Relaxed structures: I4/mcm Cr5B3(112) on P63/mmc Cr2AlC(0001)

2 cells of Cr5B3(112) on 14 of Cr2AlC(0001), with [3-1-1] along [01-10]; the film is strained by +3.7% and −2.1% in the plane and −0.2% along its normal. The learned potential PET-MAD placed the film on the substrate, for up to three pairs of terminations. DFT then relaxed up to 6 Å on each side of the interface, with the rest of the substrate held and the rest of the film rigid, and the same atoms of each slab alone.

The interface (28 Al, 48 B, 28 C and 136 Cr atoms), relaxed in r2SCAN+rVV10:
240
Lattice="-8.4727 -4.8917 0 2.8242 -9.7834 0 0 0 38.4" pbc="T T F"
Al -5.653 -13.038 7.515
Al -2.829 -13.038 7.515
Al -4.241 -10.593 7.515
Al -1.417 -10.593 7.515
Al 1.407 -10.593 7.515
Al -5.653 -8.147 7.515
Al -2.829 -8.147 7.515
Al -0.005 -8.147 7.515
Al -7.065 -5.701 7.515
Al -4.241 -5.701 7.515
Al -1.417 -5.701 7.515
Al 1.407 -5.701 7.515
Al -2.829 -3.255 7.515
Al -0.005 -3.255 7.515
Cr -4.236 -13.857 9.69
Cr -5.649 -11.411 9.69
Cr -2.824 -11.411 9.69
Cr 0 -11.411 9.69
Cr -7.061 -8.965 9.69
Cr -4.236 -8.965 9.69
Cr -1.412 -8.965 9.69
Cr 1.412 -8.965 9.69
Cr -5.649 -6.519 9.69
Cr -2.824 -6.519 9.69
Cr 0 -6.519 9.69
Cr -4.237 -4.074 9.69
Cr -1.412 -4.074 9.69
Cr 0 -1.628 9.69
C -4.236 -12.225 10.748
C -1.412 -12.225 10.748
C -5.649 -9.78 10.748
C -2.824 -9.78 10.748
C 0 -9.78 10.748
C 2.824 -9.78 10.748
C -7.061 -7.334 10.748
C -4.236 -7.334 10.748
C -1.412 -7.334 10.748
C 1.412 -7.334 10.748
C -5.649 -4.888 10.748
C -2.824 -4.888 10.748
C 0 -4.888 10.748
C -1.412 -2.442 10.748
Cr -5.647 -13.042 11.829
Cr -2.823 -13.042 11.829
Cr -4.235 -10.596 11.829
Cr -1.411 -10.596 11.829
Cr 1.413 -10.596 11.829
Cr -5.647 -8.15 11.829
Cr -2.823 -8.15 11.829
Cr 0.001 -8.15 11.829
Cr -7.06 -5.704 11.829
Cr -4.235 -5.704 11.829
Cr -1.411 -5.704 11.829
Cr 1.413 -5.704 11.829
Cr -2.823 -3.258 11.829
Cr 0.001 -3.258 11.829
Al -4.277 -13.821 13.913
Al -2.882 -11.43 13.909
Al -7.05 -9.017 13.924
Al -4.218 -8.994 13.923
Al -1.378 -8.912 13.901
Al 1.418 -8.878 13.897
Al -5.617 -6.553 13.905
Al -2.82 -6.482 13.921
Al 0.004 -6.494 13.93
Al -4.317 -4.094 13.898
Al -1.414 -4.106 13.889
Al -2.857 -1.653 13.851
Al 0.037 -1.674 13.865
Al -5.672 -11.4 13.951
Cr 1.396 -10.569 15.799
Cr -1.429 -10.6 15.866
Cr -7.027 -5.707 15.903
Cr -2.927 -3.313 15.9
Cr -5.641 -8.187 16.013
Cr -2.806 -8.057 15.989
Cr -0.005 -3.416 15.977
Cr -2.911 -13.028 16.078
Cr -4.307 -10.658 16.104
Cr 0.101 -8.024 16.096
Cr -4.261 -5.708 16.05
Cr -1.383 -5.702 16.091
Cr -5.648 -12.946 16.163
Cr 1.339 -5.759 16.227
C -1.484 -2.446 16.767
C 0.063 -9.791 16.879
C -2.843 -9.735 16.899
C -0.025 -0.023 16.901
C -1.416 -12.215 17.004
C -7.064 -7.358 16.962
C -4.231 -7.31 17.101
C -5.685 -4.897 17.104
C -2.883 -4.91 17.123
C -5.69 -9.808 17.194
C -1.371 -7.294 17.158
C -0.055 -4.938 17.345
C -4.179 -12.235 17.381
C 1.417 -7.384 17.414
Cr -0.083 -1.67 17.83
Cr -1.357 -9.04 17.925
Cr -1.56 -3.902 18.026
Cr -2.769 -1.605 17.995
Cr -2.64 -11.199 18.126
Cr -4.221 -8.945 18.107
Cr -5.725 -6.566 18.127
Cr -4.297 -3.998 18.146
Cr 1.424 -9.188 18.177
Cr -7.071 -8.88 18.22
Cr -2.746 -6.554 18.244
Cr -7.168 -4.269 18.168
Cr -5.664 -11.386 18.454
Cr 0.062 -7.251 19.015
Cr -3.605 -12.517 19.644
Cr -0.62 -5.071 19.622
Cr -2.245 -8.642 19.808
Cr -7.709 -6.239 19.76
Cr -1.141 -2.578 20.065
Cr -4.037 -10.052 20.183
Cr -0.058 -10.125 20.193
Cr -5.632 -7.808 20.247
Cr -3.759 -2.937 20.171
B -2.075 -10.878 20.268
Cr -6.655 -10.31 20.294
B 0.808 -3.509 20.305
B -6.028 -5.802 20.929
B -5.396 -4.124 20.877
Cr -4.698 -14.004 21.037
B -0.51 -8.192 20.978
Cr -1.928 -6.584 21.007
B 0.173 -6.503 21.034
B -5.128 -11.721 21.064
B -2.259 -4.295 21.114
B -0.875 -0.587 21.104
Cr 1.603 -8.125 21.175
B -3.722 -7.96 21.249
Cr -3.978 -5.678 21.256
B -1.059 -11.25 21.718
B -6.7 -8.802 21.793
Cr -3.062 -11.903 21.957
Cr -2.125 -9.388 21.996
Cr -7.736 -6.913 22.002
Cr -0.248 -4.498 21.962
Cr -4.783 -9.672 22.237
Cr -1.94 -2.274 22.178
Cr 0.212 -9.651 22.539
Cr -4.027 -3.56 22.543
Cr -5.435 -7.209 22.585
Cr 1.615 -6.009 22.578
Cr -6.093 -4.796 22.939
Cr -0.445 -7.252 22.971
Cr -4.98 -12.363 23.229
Cr -2.155 -5.012 23.229
Cr -0.295 -0.205 23.236
Cr -3.117 -7.539 23.263
B 1.478 -8.08 23.359
B -4.175 -5.625 23.381
Cr -1.205 -11.188 23.91
Cr -6.862 -8.751 23.939
B -2.958 -12.59 24.082
B -5.439 -10.381 24.114
B -1.55 -8.89 24.092
B -4.758 -8.645 24.11
B -7.197 -6.431 24.098
B -0.139 -5.246 24.083
B -2.611 -3.028 24.087
B -1.935 -1.3 24.087
Cr -0.498 -2.929 24.242
Cr -3.322 -10.282 24.251
B -5.991 -13.39 24.799
B -3.167 -6.053 24.799
Cr 0.463 -9.114 24.97
Cr -5.185 -6.668 24.97
Cr 1.427 -6.596 24.965
Cr -4.222 -4.15 24.965
Cr -1.237 -6.888 25.186
Cr -6.885 -4.442 25.186
Cr -4.728 -11.803 25.594
Cr -3.317 -8.136 25.593
Cr -1.903 -4.466 25.594
Cr -0.493 -0.798 25.593
Cr -5.396 -9.381 26.005
Cr -2.571 -2.044 26.005
Cr -2.409 -12.121 26.224
Cr -1.447 -9.599 26.22
Cr -7.096 -7.153 26.22
Cr 0.415 -4.784 26.224
B -3.467 -10.216 26.376
B -0.642 -2.878 26.376
Cr 2.324 -8.439 26.948
Cr -3.324 -5.993 26.948
B -4.03 -13.23 27.093
B -6.506 -11.034 27.132
B 0.559 -9.808 27.137
B -1.885 -7.626 27.088
B -5.089 -7.362 27.137
B -1.206 -5.892 27.093
B -7.534 -5.181 27.088
B -3.682 -3.697 27.132
Cr 0.225 -7.528 27.243
Cr -5.424 -5.082 27.243
B -2.464 -10.64 27.789
B 0.36 -3.302 27.789
Cr -4.486 -11.244 27.942
Cr -3.527 -8.735 27.936
Cr -1.662 -3.906 27.942
Cr -0.703 -1.398 27.936
Cr -0.544 -11.464 28.192
Cr -6.192 -9.018 28.192
Cr -2.615 -12.707 28.635
Cr -1.206 -9.056 28.631
Cr -6.855 -6.61 28.631
Cr 0.209 -5.37 28.635
Cr -4.749 -13.955 28.996
Cr -1.925 -6.618 28.996
Cr -6.369 -11.651 29.377
Cr 1.099 -9.417 29.374
B 0.076 -7.459 29.351
Cr -4.549 -6.972 29.374
B -5.572 -5.013 29.351
Cr -3.545 -4.314 29.377
Cr -2.632 -10.567 29.874
Cr 0.192 -3.229 29.874
B -4.319 -11.949 30.035
Cr -4.741 -9.669 29.968
B -2.939 -8.355 30.015
B -1.495 -4.612 30.035
Cr -1.917 -2.331 29.968
B -0.115 -1.017 30.015
B -0.548 -10.502 30.189
B -6.851 -9.678 30.196
B -6.197 -8.056 30.189
B -4.026 -2.341 30.196
Cr -1.016 -8.454 30.803
B 0.957 -7.821 30.798
Cr -6.665 -6.008 30.803
Cr -0.071 -5.963 30.8
B -4.691 -5.375 30.798
Cr -5.719 -3.517 30.8
Cr -5.524 -13.621 30.884
Cr -2.7 -6.283 30.884

The strained slab of I4/mcm Cr5B3(112) alone (48 B and 80 Cr atoms), relaxed in r2SCAN+rVV10:
128
Lattice="-8.4727 -4.8917 0 2.8242 -9.7834 0 0 0 25.6" pbc="T T F"
Cr -3.594 -12.354 7.222
Cr -2.177 -8.673 7.199
Cr -7.826 -6.227 7.199
Cr -0.769 -5.017 7.222
B -2.04 -10.86 7.624
B 0.784 -3.522 7.624
Cr -4.022 -9.988 7.719
Cr -1.198 -2.651 7.719
Cr -6.675 -10.307 7.824
Cr -0.045 -10.211 7.822
Cr -5.694 -7.765 7.822
Cr -3.85 -2.969 7.824
B -0.47 -8.221 8.32
B 0.177 -6.593 8.293
B -6.118 -5.775 8.32
B -5.471 -4.147 8.293
Cr -4.743 -13.958 8.527
B -5.176 -11.718 8.539
B -3.698 -7.908 8.548
Cr -1.919 -6.62 8.527
B -2.352 -4.38 8.539
B -0.874 -0.571 8.548
Cr 1.585 -8.137 8.749
Cr -4.064 -5.691 8.749
B -1.117 -11.247 9.234
B -6.765 -8.801 9.234
Cr -3.134 -11.874 9.367
Cr -2.153 -9.322 9.374
Cr -7.802 -6.876 9.374
Cr -0.31 -4.537 9.367
Cr -4.774 -9.647 9.675
Cr -1.95 -2.309 9.675
Cr 0.157 -9.663 10.001
Cr -5.491 -7.217 10.001
Cr 1.568 -5.991 9.992
Cr -4.08 -3.546 9.992
Cr -0.497 -7.239 10.396
Cr -6.146 -4.793 10.396
Cr -5.023 -12.354 10.696
Cr -3.163 -7.54 10.702
Cr -2.199 -5.017 10.696
Cr -0.338 -0.203 10.702
B 1.423 -8.074 10.839
B -4.225 -5.628 10.839
Cr -1.261 -11.188 11.385
Cr -6.91 -8.742 11.385
B -3.006 -12.586 11.532
B -1.593 -8.882 11.532
B -7.242 -6.436 11.532
B -0.181 -5.249 11.532
B -5.485 -10.377 11.554
B -4.804 -8.635 11.556
B -2.661 -3.039 11.554
B -1.98 -1.297 11.556
Cr -3.362 -10.269 11.707
Cr -0.537 -2.931 11.707
B 2.435 -8.499 12.257
B -3.213 -6.054 12.257
Cr 0.417 -9.115 12.428
Cr -5.232 -6.669 12.428
Cr 1.38 -6.597 12.423
Cr -4.268 -4.151 12.423
Cr -1.283 -6.889 12.644
Cr -6.932 -4.443 12.644
Cr -4.774 -11.804 13.052
Cr -3.364 -8.137 13.051
Cr -1.95 -4.467 13.052
Cr -0.539 -0.799 13.051
Cr -5.442 -9.382 13.463
Cr -2.618 -2.045 13.463
Cr -2.455 -12.122 13.682
Cr -1.494 -9.601 13.678
Cr -7.142 -7.155 13.678
Cr 0.369 -4.785 13.682
B -3.513 -10.217 13.834
B -0.689 -2.879 13.834
Cr 2.278 -8.44 14.407
Cr -3.371 -5.995 14.407
B -1.932 -7.628 14.546
B -7.58 -5.182 14.546
B -4.076 -13.231 14.551
B -6.553 -11.035 14.59
B 0.513 -9.809 14.595
B -5.136 -7.363 14.595
B -1.252 -5.893 14.551
B -3.729 -3.698 14.59
Cr 0.178 -7.529 14.701
Cr -5.47 -5.083 14.701
B -2.511 -10.641 15.247
B 0.314 -3.303 15.247
Cr -4.533 -11.245 15.4
Cr -3.574 -8.736 15.394
Cr -1.709 -3.907 15.4
Cr -0.75 -1.399 15.394
Cr -0.59 -11.465 15.65
Cr -6.239 -9.019 15.65
Cr -2.661 -12.709 16.093
Cr -1.253 -9.057 16.089
Cr -6.901 -6.611 16.089
Cr 0.163 -5.371 16.093
Cr -4.796 -13.956 16.454
Cr -1.972 -6.619 16.454
Cr -6.416 -11.652 16.835
Cr 1.052 -9.419 16.832
B 0.03 -7.46 16.809
Cr -4.596 -6.973 16.832
B -5.619 -5.014 16.809
Cr -3.592 -4.315 16.835
Cr -2.679 -10.568 17.332
Cr 0.145 -3.23 17.332
Cr -4.788 -9.67 17.425
Cr -1.964 -2.332 17.425
B -4.366 -11.951 17.493
B -2.985 -8.356 17.473
B -1.542 -4.613 17.493
B -0.161 -1.018 17.473
B -0.595 -10.503 17.648
B -6.243 -8.057 17.648
B -1.249 -12.125 17.654
B -6.897 -9.679 17.654
Cr -5.57 -13.622 18.342
Cr -1.063 -8.455 18.261
B 0.911 -7.822 18.256
Cr -2.746 -6.285 18.342
Cr -6.711 -6.009 18.261
Cr -0.117 -5.964 18.258
B -4.738 -5.376 18.256
Cr -5.766 -3.518 18.258
